Relaxed crystal structures

GdRh3C (Pm-3m), relaxed in r2SCAN:
{"group": "Pm-3m", "cell": {"a": 4.166}, "sites": [["Gd", "1a", 0, 0, 0], ["Rh", "3c", 0, 0.5, 0.5], ["C", "1b", 0.5, 0.5, 0.5]]}

Be3BC (Cmcm), no spin, relaxed in r2SCAN:
{"group": "Cmcm", "cell": {"a": 3.132, "b": 15.076, "c": 3.04}, "sites": [["Be", "4c", 0, 0.6095, 0.25], ["Be", "4c", 0, 0.8962, 0.25], ["Be", "4c", 0, 0.7505, 0.25], ["B", "4c", 0, 0.0243, 0.25], ["C", "4c", 0, 0.3214, 0.25]]}

Cr3CN (Cmcm), relaxed in r2SCAN:
{"group": "Cmcm", "cell": {"a": 2.809, "b": 9.288, "c": 7.017}, "sites": [["Cr", "4c", 0, 0.4114, 0.25], ["Cr", "8f", 0, 0.146, 0.0717], ["C", "4c", 0, 0.7528, 0.25], ["N", "4b", 0, 0.5, 0]]}

Cr3CN (Cmcm), no spin, relaxed in r2SCAN:
{"group": "Cmcm", "cell": {"a": 2.771, "b": 9.171, "c": 6.831}, "sites": [["Cr", "4c", 0, 0.4022, 0.25], ["Cr", "8f", 0, 0.147, 0.0715], ["C", "4c", 0, 0.7519, 0.25], ["N", "4b", 0, 0.5, 0]]}

Ti3CN (Imm2), relaxed in r2SCAN:
{"group": "Imm2", "cell": {"a": 3.045, "b": 4.207, "c": 9.177}, "sites": [["Ti", "2b", 0, 0.5, 0.002], ["Ti", "2b", 0, 0.5, 0.3167], ["Ti", "2b", 0, 0.5, 0.6844], ["C", "2a", 0, 0, 0.3382], ["N", "2a", 0, 0, 0.6658]]}
